Relaxed point defects in Mg5Te4S (I-4m2)

Each is one defect in a periodic cell, named by the atoms that it adds and removes. Nearby atoms may have rearranged, and its site needn't be the most stable one. Unless it was free, the lattice is the bulk crystal's, which may come from another functional.

One S vacancy (Mg25S4Te20, charge +2), relaxed in r2SCAN+rVV10:
49
Lattice="8.9342 4.4671 0 4.4671 -8.9342 0 2.2335 2.2335 -15.4649" pbc="T T T"
Mg 11.194 -2.245 -15.447
Mg 6.707 2.206 -15.44
Te 6.686 -4.486 -13.911
Te 11.242 0.009 -13.858
Te 11.116 -4.482 -13.837
Te 6.747 -0.023 -13.793
Te 11.115 4.486 -13.834
Mg 8.86 -4.485 -12.272
Mg 4.451 0.007 -12.305
Mg 9.039 -0.019 -12.248
Mg 13.468 0.008 -12.249
Mg 8.855 4.477 -12.239
Te 8.97 -2.281 -10.577
Te 4.408 -2.23 -10.585
Te 13.367 -2.199 -10.561
Te 4.514 2.238 -10.579
Te 8.936 2.227 -10.6
Mg 6.698 -1.376 -9.483
Mg 2.237 1.381 -9.452
Mg 11.164 -2.244 -8.906
Mg 11.128 2.086 -8.941
Mg 6.741 2.373 -8.946
S 11.401 -4.419 -7.753
S 10.941 -0.063 -7.76
S 2.286 -0.241 -7.708
S 6.65 0.229 -7.721
Mg 4.471 -0.012 -6.577
Mg 8.797 0.031 -6.535
Mg 9.074 4.424 -6.52
Mg 3.625 -4.486 -6.01
Mg 9.788 -4.472 -5.997
Te 4.473 -6.763 -4.87
Te 4.524 -2.211 -4.918
Te 8.94 -2.182 -4.886
Te 4.423 2.183 -4.913
Te 8.934 2.222 -4.875
Mg 6.699 -6.648 -3.199
Mg 6.721 -2.292 -3.211
Mg 11.167 -2.229 -3.158
Mg 2.26 -2.146 -3.249
Mg 6.679 2.121 -3.238
Te 11.137 -4.531 -1.68
Te 11.184 0.063 -1.657
Te 6.711 -4.465 -1.578
Te 6.704 -0.063 -1.605
Te 2.249 0.037 -1.616
Mg 8.909 4.438 -0.059
Mg 4.455 -4.444 -0.002
Mg 8.955 0.018 -0.007

One S vacancy (Mg25S4Te20, charge -2), relaxed in r2SCAN+rVV10:
49
Lattice="8.9342 4.4671 0 4.4671 -8.9342 0 2.2335 2.2335 -15.4649" pbc="T T T"
Mg 6.734 2.279 -15.452
Mg 11.173 2.14 -15.389
Te 6.776 -0.017 -13.901
Te 11.071 4.485 -13.9
Te 6.695 -4.437 -13.815
Te 11.217 -4.425 -13.768
Te 11.136 -0.085 -13.716
Mg 4.455 0.011 -12.386
Mg 8.934 -4.41 -12.132
Mg 13.42 -0.053 -12.096
Mg 8.871 -0.085 -12.022
Mg 8.978 4.531 -12.024
Te 4.451 -2.157 -10.741
Te 4.487 2.178 -10.744
Te 8.936 2.225 -10.494
Te 8.777 -2.299 -10.33
Te 13.572 -2.187 -10.327
Mg 11.284 2.193 -8.924
Mg 6.592 2.265 -8.926
Mg 11.173 -2.239 -8.847
Mg 7.069 -6.582 -8.574
Mg 6.34 -2.354 -8.583
S 11.244 -4.485 -7.739
S 2.313 -0.094 -7.721
S 11.1 0.007 -7.741
S 6.629 0.086 -7.725
Mg 8.789 -4.797 -6.901
Mg 4.626 -4.148 -6.911
Mg 8.865 -0.004 -6.626
Mg 9.011 4.464 -6.621
Mg 4.472 -0.022 -6.465
Te 4.537 -6.55 -5.14
Te 8.861 -2.391 -5.147
Te 8.944 2.229 -4.91
Te 4.411 -2.241 -4.766
Te 4.528 2.203 -4.779
Mg 11.16 -2.223 -3.571
Mg 6.668 -6.713 -3.361
Mg 6.74 -2.263 -3.349
Mg 2.191 -2.237 -3.202
Mg 6.749 2.212 -3.223
Te 6.722 -4.497 -1.659
Te 11.17 -4.373 -1.724
Te 11.116 -0.1 -1.672
Te 6.751 -0.058 -1.617
Te 2.218 0.041 -1.599
Mg 4.457 -4.489 -0.068
Mg 8.96 -4.467 -0.019
Mg 13.357 -4.407 -0.018

One S vacancy (Mg25S4Te20, charge +1, atomic moments summing to 0.2 μB), relaxed in r2SCAN+rVV10:
49
Lattice="8.9342 4.4671 0 4.4671 -8.9342 0 2.2335 2.2335 -15.4649" pbc="T T T"
Mg 6.685 -2.213 -15.451
Mg 11.19 -2.257 -15.396
Mg 6.711 2.198 -15.41
Te 6.692 -4.489 -13.905
Te 11.13 4.482 -13.852
Te 11.155 -4.499 -13.791
Te 6.718 -0.033 -13.78
Te 11.228 0.02 -13.835
Mg 8.868 -4.526 -12.241
Mg 9.016 -0.077 -12.2
Mg 4.424 0 -12.219
Mg 13.471 0.056 -12.218
Mg 8.914 4.533 -12.161
Te 8.927 2.211 -10.584
Te 8.936 -2.345 -10.548
Te 4.523 -2.241 -10.505
Te 13.398 -2.112 -10.523
Te 4.416 2.249 -10.511
Mg 6.78 -0.813 -9.833
Mg 2.162 0.825 -9.808
Mg 11.162 -2.236 -8.964
Mg 11.167 2.058 -8.957
Mg 6.698 2.417 -8.957
S 10.939 -0.078 -7.751
S 11.4 -4.39 -7.745
S 2.278 -0.302 -7.671
S 6.654 0.301 -7.689
Mg 4.471 -0.015 -6.615
Mg 8.79 0.035 -6.538
Mg 9.077 4.425 -6.522
Mg 3.683 -4.502 -6.058
Mg 9.722 -4.466 -6.053
Te 4.526 -2.218 -4.917
Te 8.933 -2.183 -4.869
Te 4.424 2.18 -4.91
Te 8.932 2.224 -4.852
Te 4.473 -6.769 -4.841
Mg 2.266 -2.147 -3.251
Mg 6.712 -6.649 -3.193
Mg 6.711 -2.296 -3.206
Mg 11.159 -2.234 -3.151
Mg 6.675 2.135 -3.235
Te 11.124 -4.529 -1.651
Te 6.717 -4.467 -1.56
Te 6.692 -0.059 -1.602
Te 2.261 0.037 -1.604
Te 11.182 0.062 -1.648
Mg 8.945 0.018 -0.003
Mg 8.914 4.437 -0.05

One Te vacancy (Mg25S5Te19, charge +2), relaxed in r2SCAN+rVV10:
49
Lattice="8.9342 4.4671 0 4.4671 -8.9342 0 2.2335 2.2335 -15.4649" pbc="T T T"
Mg 11.167 -2.238 -15.448
Mg 6.726 2.201 -15.435
Mg 11.148 2.262 -15.433
Te 11.117 -4.479 -13.827
Te 6.71 -0.065 -13.805
Te 11.225 0.004 -13.829
Te 11.159 4.523 -13.799
Mg 4.469 -0.001 -12.187
Mg 8.962 0.024 -12.196
Mg 8.91 4.449 -12.188
Mg 9.501 -4.46 -11.655
Mg 12.846 -0.009 -11.662
Te 4.502 -2.155 -10.466
Te 8.948 -2.13 -10.454
Te 4.431 2.154 -10.466
Te 8.931 2.233 -10.544
Te 13.401 -2.328 -10.449
Mg 6.713 2.175 -8.852
Mg 11.151 2.289 -8.859
Mg 6.691 -6.702 -8.784
Mg 6.723 -2.239 -8.796
Mg 11.172 -2.224 -8.762
S 11.148 -4.503 -7.766
S 6.707 -4.467 -7.724
S 2.221 0 -7.692
S 6.717 -0.014 -7.701
S 11.193 0.049 -7.746
Mg 8.941 -4.486 -6.585
Mg 4.477 -4.439 -6.579
Mg 4.472 -0.023 -6.579
Mg 8.96 0.026 -6.587
Mg 8.903 4.449 -6.594
Te 4.458 -6.701 -4.999
Te 8.97 -2.228 -5.008
Te 4.456 2.215 -4.984
Te 4.516 -2.238 -4.933
Te 8.898 2.244 -4.946
Mg 6.685 -6.713 -3.406
Mg 2.235 -2.222 -3.416
Mg 6.779 -2.2 -3.355
Mg 11.181 -2.221 -3.39
Mg 6.649 2.198 -3.345
Te 6.782 -4.488 -1.726
Te 11.091 -4.447 -1.715
Te 2.327 0.008 -1.709
Te 11.07 0.009 -1.715
Te 6.705 -0.003 -1.627
Mg 4.466 -3.952 -0.481
Mg 8.94 3.955 -0.466

One Te vacancy (Mg25S5Te19, charge -2), relaxed in r2SCAN+rVV10:
49
Lattice="8.9342 4.4671 0 4.4671 -8.9342 0 2.2335 2.2335 -15.4649" pbc="T T T"
Mg 6.664 -2.244 -15.389
Mg 11.215 -2.244 -15.412
Mg 2.262 2.229 -15.391
Mg 6.686 2.239 -15.417
Mg 11.149 2.226 -15.392
Te 11.106 -4.473 -13.771
Te 6.746 0.006 -13.787
Te 11.149 -0.016 -13.766
Te 6.71 -4.475 -13.75
Te 11.169 4.46 -13.718
Mg 13.392 0 -12.091
Mg 4.532 0.098 -12.092
Mg 8.865 4.367 -12.097
Mg 8.909 -3.773 -11.987
Mg 8.937 -0.686 -12.001
Te 8.978 1.966 -10.619
Te 4.425 2.498 -10.608
Te 13.108 -2.286 -10.477
Te 4.758 -2.184 -10.479
Mg 6.6 -6.692 -9.01
Mg 6.707 2.229 -8.97
Mg 11.271 2.221 -9.015
Mg 7.365 -2.233 -8.875
Mg 10.529 -2.246 -8.861
S 6.653 -4.522 -7.802
S 11.232 -4.528 -7.788
S 2.241 -0.003 -7.837
S 6.658 0.043 -7.797
S 11.22 0.053 -7.797
Mg 8.937 -4.269 -6.787
Mg 8.943 -0.208 -6.769
Mg 4.471 -4.466 -6.643
Mg 4.466 0.025 -6.639
Mg 8.954 4.431 -6.638
Te 4.47 -6.718 -4.95
Te 8.953 2.132 -5.039
Te 4.461 2.325 -5.035
Te 4.483 -2.219 -4.941
Te 8.94 -2.25 -4.823
Mg 6.709 2.238 -3.401
Mg 6.735 -6.677 -3.333
Mg 2.208 -2.242 -3.344
Mg 11.196 -2.241 -3.254
Mg 6.689 -2.23 -3.237
Te 2.232 -0.001 -1.66
Te 6.694 -4.484 -1.591
Te 11.212 -4.505 -1.635
Te 11.149 0.02 -1.618
Te 6.689 0.052 -1.63

One Mg vacancy (Mg24S5Te20, charge -2), relaxed in r2SCAN+rVV10:
49
Lattice="8.9342 4.4671 0 4.4671 -8.9342 0 2.2335 2.2335 -15.4649" pbc="T T T"
Mg 6.689 -2.326 -15.39
Mg 11.179 2.327 -15.39
Te 6.692 -4.606 -13.905
Te 11.172 4.606 -13.904
Te 11.164 -4.466 -13.823
Te 6.688 0.004 -13.83
Te 11.179 -0.003 -13.829
Mg 8.844 -4.459 -12.273
Mg 9.017 4.465 -12.271
Mg 4.375 -0.003 -12.25
Mg 8.933 0.002 -12.212
Mg 13.49 0.016 -12.249
Te 4.461 -2.226 -10.532
Te 8.933 -2.24 -10.539
Te 13.395 -2.231 -10.545
Te 4.467 2.243 -10.543
Te 8.929 2.244 -10.539
Mg 6.697 -6.702 -8.923
Mg 6.698 -2.227 -8.91
Mg 11.174 -2.236 -8.913
Mg 6.692 2.24 -8.912
Mg 11.163 2.231 -8.906
S 6.698 -4.465 -7.736
S 11.168 -4.465 -7.726
S 2.232 0 -7.731
S 6.705 0.005 -7.731
S 11.166 -0.003 -7.731
Mg 4.467 -4.476 -6.552
Mg 8.929 -4.471 -6.557
Mg 4.469 0.004 -6.558
Mg 8.936 0.006 -6.546
Mg 8.935 4.468 -6.538
Te 4.463 -6.697 -4.919
Te 4.464 -2.234 -4.929
Te 8.946 -2.238 -4.926
Te 4.472 2.233 -4.926
Te 8.943 2.23 -4.918
Mg 6.704 -2.231 -3.254
Mg 6.712 -6.79 -3.21
Mg 11.164 -2.32 -3.191
Mg 2.245 -2.146 -3.194
Mg 6.697 2.329 -3.21
Te 6.698 -4.472 -1.633
Te 11.313 -4.47 -1.553
Te 2.09 0.005 -1.558
Te 6.702 0.012 -1.633
Te 11.167 0.002 -1.643
Mg 9.03 -4.476 -0.074
Mg 4.371 0.012 -0.075

One Mg vacancy (Mg24S5Te20, charge -1, atomic moments summing to 0.6 μB), relaxed in r2SCAN+rVV10:
49
Lattice="8.9342 4.4671 0 4.4671 -8.9342 0 2.2335 2.2335 -15.4649" pbc="T T T"
Mg 6.702 -2.373 -15.441
Mg 11.166 2.372 -15.441
Te 6.664 -4.67 -13.899
Te 11.202 4.669 -13.898
Te 11.165 -4.464 -13.84
Te 6.687 -0.071 -13.836
Te 11.175 0.068 -13.837
Mg 8.864 -4.496 -12.251
Mg 8.998 4.505 -12.253
Mg 4.414 -0.005 -12.211
Mg 8.932 0.004 -12.204
Mg 13.451 0.017 -12.213
Te 8.924 -2.251 -10.566
Te 8.943 2.261 -10.567
Te 4.462 -2.229 -10.532
Te 13.387 -2.224 -10.535
Te 4.477 2.233 -10.534
Mg 6.697 -6.7 -8.913
Mg 6.704 -2.225 -8.907
Mg 11.153 -2.244 -8.91
Mg 6.713 2.247 -8.914
Mg 11.161 2.235 -8.901
S 6.699 -4.463 -7.736
S 11.16 -4.469 -7.719
S 2.241 0.004 -7.725
S 6.711 0.01 -7.738
S 11.158 -0.005 -7.74
Mg 4.462 -4.466 -6.568
Mg 4.481 0.016 -6.552
Mg 8.936 -0.003 -6.553
Mg 8.936 4.472 -6.553
Mg 8.922 -4.483 -6.547
Te 4.466 -6.688 -4.929
Te 4.473 -2.231 -4.925
Te 8.933 -2.242 -4.917
Te 4.471 2.232 -4.88
Te 8.94 2.228 -4.928
Mg 6.701 -2.236 -3.252
Mg 6.678 -6.776 -3.222
Mg 11.163 -2.283 -3.246
Mg 2.245 -2.182 -3.247
Mg 6.73 2.311 -3.221
Te 6.752 -4.486 -1.615
Te 11.369 -4.429 -1.56
Te 2.031 -0.034 -1.559
Te 6.65 0.017 -1.617
Te 11.168 0.001 -1.65
Mg 9.065 -4.431 -0.021
Mg 4.337 -0.033 -0.019

One interstitial S atom (Mg25S6Te20, charge -2), relaxed in r2SCAN+rVV10:
51
Lattice="8.9342 4.4671 0 4.4671 -8.9342 0 2.2335 2.2335 -15.4649" pbc="T T T"
Mg 6.727 -2.342 -15.46
Mg 6.695 2.224 -15.316
Te 11.1 -4.357 -13.887
Te 6.614 -0.111 -13.858
Te 11.218 -0.03 -13.874
Te 11.259 4.53 -13.935
Te 6.728 -4.505 -13.751
Mg 8.963 4.589 -12.398
Mg 8.92 -0.077 -12.338
Mg 8.974 -4.448 -12.1
Mg 4.443 -0.012 -12.114
Mg 13.384 -0.02 -12.134
Te 8.915 2.271 -11.09
Te 13.436 -2.277 -10.565
Te 4.369 -2.259 -10.528
Te 8.91 -2.182 -10.546
Te 4.557 2.239 -10.526
Mg 6.76 -6.679 -8.907
Mg 6.638 -2.255 -8.907
Mg 11.178 -2.236 -8.88
Mg 6.911 2.228 -8.933
Mg 10.95 2.257 -8.941
S 6.703 -4.467 -7.737
S 11.024 -4.364 -7.736
S 6.593 -0.148 -7.731
S 11.318 -0.105 -7.741
S 2.345 0.144 -7.733
S 8.933 2.225 -7.738
Mg 4.492 -4.52 -6.564
Mg 8.913 -4.41 -6.564
Mg 4.47 0.001 -6.584
Mg 8.95 0.206 -6.537
Mg 8.936 4.236 -6.525
Te 4.495 -6.796 -4.959
Te 4.414 -2.253 -4.906
Te 8.899 -2.149 -4.942
Te 4.54 2.261 -4.905
Te 8.952 2.209 -4.382
Mg 6.732 -6.708 -3.369
Mg 11.169 -2.24 -3.393
Mg 6.668 -2.177 -3.338
Mg 2.337 -2.238 -3.075
Mg 6.629 2.215 -3.088
Te 6.655 -4.453 -1.726
Te 11.145 -4.387 -1.619
Te 11.218 -0.112 -1.606
Te 2.324 0.1 -1.589
Te 6.65 -0.071 -1.517
Mg 4.5 -8.867 -0.063
Mg 8.873 -4.415 -0.098
Mg 8.964 -0.004 -0.004

One interstitial Te atom (Mg25S5Te21, charge -2), relaxed in r2SCAN+rVV10:
51
Lattice="8.9342 4.4671 0 4.4671 -8.9342 0 2.2335 2.2335 -15.4649" pbc="T T T"
Mg 10.85 2.245 -15.024
Mg 7.13 2.218 -14.946
Te 11.314 4.856 -14.096
Te 10.885 -4.203 -13.999
Te 6.524 -0.316 -13.989
Te 11.384 -0.328 -14.016
Te 6.686 -4.435 -13.826
Te 9.045 2.271 -12.736
Mg 8.885 4.918 -12.69
Mg 8.945 -0.374 -12.591
Mg 4.397 0.017 -12.264
Mg 13.395 -0.1 -12.171
Mg 8.881 -4.352 -12.129
Te 4.359 -2.25 -10.641
Te 4.478 2.257 -10.612
Te 13.393 -2.335 -10.495
Te 8.871 -2.124 -10.448
Te 8.863 2.152 -9.169
Mg 6.748 -6.719 -8.903
Mg 6.541 -2.211 -8.903
Mg 11.152 -2.225 -8.829
Mg 11.436 2.216 -8.599
Mg 6.309 2.207 -8.543
S 6.663 -4.465 -7.77
S 10.917 -4.383 -7.658
S 2.386 0.081 -7.661
S 6.414 -0.121 -7.604
S 11.39 -0.093 -7.627
Mg 8.905 0.304 -6.957
Mg 8.887 4.104 -6.981
Mg 8.786 -4.312 -6.483
Mg 4.573 -4.615 -6.427
Mg 4.382 -0.033 -6.297
Te 13.421 -2.512 -5.07
Te 8.835 -1.972 -5.09
Te 9.004 2.222 -4.904
Te 4.511 2.338 -4.911
Te 4.368 -2.35 -4.824
Mg 11.123 -2.147 -3.532
Mg 6.676 -6.824 -3.399
Mg 6.689 -2.114 -3.352
Mg 6.788 2.21 -3.321
Mg 2.17 -2.254 -3.095
Te 6.577 -4.477 -1.887
Te 11.267 -4.391 -1.863
Te 10.888 -0.122 -1.631
Te 6.698 0.031 -1.629
Te 2.556 0.058 -1.616
Mg 8.92 -4.504 -0.434
Mg 4.649 -8.662 -0.294
Mg 4.307 -4.628 -0.25

One interstitial Te atom (Mg25S5Te21, charge -1, atomic moments summing to 0.6 μB), loosely relaxed in r2SCAN+rVV10:
51
Lattice="8.9342 4.4671 0 4.4671 -8.9342 0 2.2335 2.2335 -15.4649" pbc="T T T"
Mg 11.167 2.208 -15.389
Te 11.293 -0.257 -14.087
Te 11.308 4.701 -14.124
Te 11.081 -4.456 -13.877
Te 6.641 -0.028 -13.913
Te 6.711 -4.435 -13.845
Mg 8.987 -0.163 -12.486
Mg 9.002 4.669 -12.516
Mg 13.364 -0.072 -12.218
Mg 4.412 0.005 -12.214
Mg 8.906 -4.388 -12.12
Te 9.89 2.256 -11.729
Te 4.65 -2.266 -10.64
Te 13.365 -2.316 -10.555
Te 4.445 2.251 -10.575
Te 8.915 -2.111 -10.535
Te 8.567 2.199 -8.999
Mg 11.306 2.238 -9.018
Mg 6.689 -6.704 -8.927
Mg 6.689 -2.221 -8.851
Mg 11.132 -2.199 -8.88
Mg 6.027 2.219 -8.285
S 6.658 -4.47 -7.754
S 2.324 0.024 -7.8
S 11.315 0.002 -7.789
S 10.837 -4.287 -7.61
S 6.4 -0.179 -7.53
Mg 8.845 4.227 -6.96
Mg 8.894 0.247 -6.917
Mg 4.482 -4.531 -6.552
Mg 8.732 -4.257 -6.423
Mg 4.279 -0.165 -6.379
Te 13.378 -2.427 -5.152
Te 8.833 -1.942 -5
Te 8.954 2.249 -4.962
Te 4.484 2.269 -5.025
Te 4.399 -2.385 -4.791
Mg 6.633 -6.699 -3.508
Mg 11.143 -2.214 -3.522
Mg 6.738 2.18 -3.385
Mg 6.695 -2.149 -3.28
Mg 2.136 -2.301 -3.23
Te 11.192 -4.454 -1.864
Te 6.645 -4.507 -1.793
Te 2.307 0.07 -1.8
Te 11.115 -0.109 -1.677
Te 6.694 0.046 -1.594
Mg 4.51 -8.714 -0.251
Mg 8.953 -4.652 -0.284
Mg 4.436 -4.485 -0.09
Mg 4.425 0.001 -0.019

One interstitial Mg atom (Mg26S5Te20, charge +1, atomic moments summing to 0.3 μB), relaxed in r2SCAN+rVV10:
51
Lattice="8.9342 4.4671 0 4.4671 -8.9342 0 2.2335 2.2335 -15.4649" pbc="T T T"
Mg 11.196 2.22 -15.462
Te 11.188 -4.488 -13.899
Te 6.659 -4.475 -13.844
Te 6.738 0.003 -13.829
Te 11.165 -0.013 -13.808
Te 11.251 4.48 -13.833
Mg 8.905 -4.462 -12.292
Mg 9.001 4.452 -12.287
Mg 4.531 0 -12.17
Mg 8.945 -0.003 -12.173
Mg 13.387 -0.004 -12.17
Te 13.379 -2.255 -10.493
Te 4.481 -2.235 -10.533
Te 8.989 -2.24 -10.48
Te 8.907 2.231 -10.477
Te 4.529 2.25 -10.489
Mg 11.184 -4.473 -10.373
Mg 6.719 -6.704 -8.87
Mg 6.702 -2.302 -8.892
Mg 11.197 2.289 -8.889
Mg 11.192 -1.973 -8.727
Mg 6.713 1.972 -8.709
S 11.185 -4.461 -7.83
S 6.707 -4.49 -7.73
S 2.264 0.014 -7.734
S 6.715 -0.16 -7.614
S 11.191 0.145 -7.611
Mg 8.919 -4.476 -6.592
Mg 8.987 4.471 -6.595
Mg 4.523 -4.428 -6.505
Mg 4.45 -0.054 -6.512
Mg 8.953 -0.013 -6.468
Te 4.483 -6.713 -4.975
Te 4.505 2.231 -4.981
Te 8.91 2.267 -4.953
Te 8.997 -2.285 -4.938
Te 4.488 -2.239 -4.868
Mg 6.731 -6.696 -3.335
Mg 2.213 -2.24 -3.298
Mg 6.756 -2.239 -3.285
Mg 11.219 -2.246 -3.286
Mg 6.699 2.238 -3.285
Te 6.703 -4.481 -1.668
Te 11.18 -4.469 -1.65
Te 2.246 0.008 -1.689
Te 6.752 -0.002 -1.663
Te 11.171 -0.006 -1.662
Mg 4.49 -0.021 -0.071
Mg 4.471 -4.459 -0.028
Mg 8.935 -4.464 -0.037
Mg 0.025 0 -0.044

S in place of one Mg atom (Mg24S6Te20, charge -2), loosely relaxed in r2SCAN+rVV10:
50
Lattice="8.9342 4.4671 0 4.4671 -8.9342 0 2.2335 2.2335 -15.4649" pbc="T T T"
Mg 6.668 -2.235 -15.395
Te 6.685 -4.459 -13.851
Te 11.124 -0.237 -13.879
Te 11.246 -4.497 -13.81
Te 6.581 0.07 -13.816
Te 11.165 3.068 -13.681
S 11.165 5.555 -13.46
Mg 8.891 -4.325 -12.253
Mg 4.21 0.252 -12.263
Mg 9.156 4.729 -12.302
Mg 8.878 0.193 -12.233
Mg 13.426 0.219 -12.242
Te 8.916 -2.082 -10.569
Te 4.477 -2.038 -10.494
Te 13.349 -2.036 -10.511
Te 4.496 2.411 -10.478
Te 8.9 2.424 -10.52
Mg 6.68 -6.59 -8.942
Mg 11.129 -2.151 -8.921
Mg 6.706 -2.136 -8.909
Mg 6.716 2.33 -8.867
Mg 11.152 2.31 -8.929
S 2.232 0.097 -7.78
S 11.13 0.076 -7.751
S 6.695 -4.368 -7.745
S 11.16 -4.363 -7.722
S 6.722 0.087 -7.718
Mg 4.439 -4.421 -6.635
Mg 8.919 -4.411 -6.594
Mg 4.463 0.084 -6.624
Mg 8.952 4.532 -6.612
Mg 8.938 0.06 -6.549
Te 4.516 -6.651 -4.997
Te 4.414 -2.18 -5.034
Te 4.45 2.293 -4.958
Te 8.937 2.305 -4.96
Te 8.967 -2.202 -4.935
Mg 6.645 -2.303 -3.406
Mg 11.249 -2.417 -3.298
Mg 2.238 -2.094 -3.26
Mg 6.692 2.353 -3.29
Mg 6.702 -6.797 -3.234
Te 6.572 -0.041 -1.835
Te 11.294 -0.043 -1.848
Te 6.675 -4.467 -1.676
Te 11.353 -4.506 -1.561
Te 2.072 0.006 -1.553
Mg 8.94 -0.473 -0.538
Mg 9.022 -4.644 -0.175
Mg 4.368 0.013 -0.079

S in place of one Mg atom (Mg24S6Te20, charge -4), relaxed in r2SCAN+rVV10:
50
Lattice="8.9342 4.4671 0 4.4671 -8.9342 0 2.2335 2.2335 -15.4649" pbc="T T T"
Mg 11.196 2.248 -15.34
Te 6.634 0.006 -13.967
Te 6.763 -4.46 -13.86
Te 11.223 -0.086 -13.868
Te 11.137 -4.507 -13.797
Te 11.148 4.564 -13.846
Mg 8.899 -0.003 -12.347
Mg 8.914 -4.548 -12.056
Mg 13.474 -0.184 -12.142
Mg 4.444 0.137 -12.147
Mg 8.937 4.558 -12.102
Te 4.471 -2.255 -10.793
Te 8.915 -2.156 -10.668
Te 8.933 2.168 -10.699
Te 13.533 -2.271 -10.412
Te 4.335 2.236 -10.424
Mg 11.231 1.776 -9.061
Mg 11.157 -2.361 -8.979
Mg 6.622 -1.791 -9.033
Mg 6.704 2.364 -8.988
S 6.707 -3.821 -7.91
S 2.233 -0.666 -7.929
S 11.163 -4.469 -7.72
S 11.191 -0.25 -7.714
S 6.673 0.254 -7.715
Mg 8.595 -4.799 -6.701
Mg 4.067 0.325 -6.657
Mg 9.292 4.795 -6.72
Mg 4.861 -4.781 -6.643
Mg 8.933 0.001 -6.555
S 6.708 -6.715 -6.535
Te 4.481 -2.226 -5.082
Te 8.788 -2.327 -4.984
Te 9.087 2.328 -4.988
Te 12.946 -2.239 -4.678
Te 4.936 2.237 -4.664
Mg 6.705 -6.711 -4.003
Mg 2.363 -2.239 -3.399
Mg 6.587 -2.227 -3.377
Mg 10.788 -2.252 -3.142
Mg 7.095 2.24 -3.135
Te 6.677 -4.576 -1.824
Te 2.274 0.107 -1.847
Te 6.787 -0.063 -1.57
Te 11.1 0.063 -1.602
Te 11.164 -4.472 -1.491
Mg 8.811 -4.566 -0.056
Mg 4.502 -4.509 -0.117
Mg 0.133 0.064 -0.091
Mg 4.43 0.052 -0.116

S in place of one Mg atom (Mg24S6Te20, charge +1, atomic moments summing to 0.6 μB), relaxed in r2SCAN+rVV10:
50
Lattice="8.9342 4.4671 0 4.4671 -8.9342 0 2.2335 2.2335 -15.4649" pbc="T T T"
S 15.3 -2.223 -15.054
Te 11.194 -4.465 -13.875
Te 6.727 -0.092 -13.865
Te 11.179 0.103 -13.864
Te 6.711 -4.486 -13.728
Te 11.173 4.498 -13.729
Mg 8.951 0.007 -12.201
Mg 9.074 -4.5 -12.119
Mg 4.601 0.029 -12.121
Mg 13.308 -0.002 -12.11
Mg 8.845 4.479 -12.105
Te 8.927 -2.229 -10.572
Te 4.454 -2.217 -10.533
Te 13.385 -2.226 -10.504
Te 4.482 2.232 -10.496
Te 8.937 2.22 -10.54
Mg 6.697 -6.697 -8.871
Mg 6.707 -2.237 -8.903
Mg 11.139 -2.234 -8.881
Mg 6.725 2.229 -8.864
Mg 11.157 2.244 -8.877
S 6.705 -4.458 -7.751
S 11.163 0.002 -7.752
S 11.163 -4.466 -7.743
S 2.24 0.006 -7.74
S 6.714 -0.014 -7.747
Mg 4.466 -4.457 -6.603
Mg 8.932 -4.472 -6.582
Mg 4.482 0.001 -6.591
Mg 8.94 -0.015 -6.587
Mg 8.933 4.475 -6.598
Te 4.498 -6.691 -4.979
Te 4.472 -2.23 -4.96
Te 8.945 2.23 -4.984
Te 8.949 -2.244 -4.944
Te 4.487 2.23 -4.946
Mg 11.211 -2.191 -3.364
Mg 6.711 -6.72 -3.324
Mg 2.231 -2.214 -3.345
Mg 6.704 -2.232 -3.33
Mg 6.737 2.203 -3.345
Te 6.747 -4.476 -1.686
Te 11.167 -4.452 -1.689
Te 2.182 -0.009 -1.655
Te 6.649 0.004 -1.668
Te 11.174 0.015 -1.688
Mg 4.495 -4.52 -0.115
Mg 8.919 0.065 -0.114
Mg 8.942 -4.413 -0.001
Mg 4.414 -0.045 -0.014

S in place of one Mg atom (Mg24S6Te20, charge -1, atomic moments summing to 0.6 μB), loosely relaxed in r2SCAN+rVV10:
50
Lattice="8.9342 4.4671 0 4.4671 -8.9342 0 2.2335 2.2335 -15.4649" pbc="T T T"
Te 11.135 -0.098 -13.859
Te 6.585 -0.016 -13.854
Te 6.714 -4.567 -13.818
Te 11.252 -4.483 -13.844
Te 11.19 3.271 -13.834
S 11.158 5.685 -13.298
Mg 9.091 4.706 -12.261
Mg 8.975 -4.4 -12.208
Mg 8.843 0.139 -12.226
Mg 13.424 0.122 -12.177
Mg 4.286 0.224 -12.235
Te 8.915 -2.125 -10.594
Te 8.93 2.397 -10.572
Te 4.469 -2.076 -10.543
Te 13.337 -2.083 -10.469
Te 4.523 2.366 -10.453
Mg 6.691 -6.6 -8.92
Mg 11.101 -2.154 -8.889
Mg 6.705 -2.139 -8.92
Mg 6.754 2.331 -8.862
Mg 11.158 2.305 -8.924
S 6.69 -4.367 -7.758
S 2.24 0.085 -7.785
S 11.119 0.079 -7.751
S 11.164 -4.373 -7.718
S 6.73 0.082 -7.736
Mg 4.436 -4.418 -6.636
Mg 8.912 -4.418 -6.592
Mg 4.474 0.094 -6.619
Mg 8.957 4.544 -6.605
Mg 8.93 0.074 -6.537
Te 4.526 -6.639 -4.992
Te 4.396 -2.174 -5.036
Te 8.949 -2.197 -4.945
Te 4.452 2.297 -4.946
Te 8.921 2.322 -4.948
Mg 6.624 -2.287 -3.428
Mg 11.236 -2.397 -3.34
Mg 2.224 -2.054 -3.267
Mg 6.689 2.403 -3.276
Mg 6.709 -6.795 -3.232
Te 11.275 -0.027 -1.86
Te 6.555 -0.02 -1.844
Te 6.684 -4.451 -1.675
Te 11.344 -4.443 -1.534
Te 2.044 0.024 -1.523
Mg 8.917 -0.531 -0.622
Mg 9.013 -4.58 -0.16
Mg 4.36 -0.015 -0.093
Mg 4.434 -4.553 -0.016
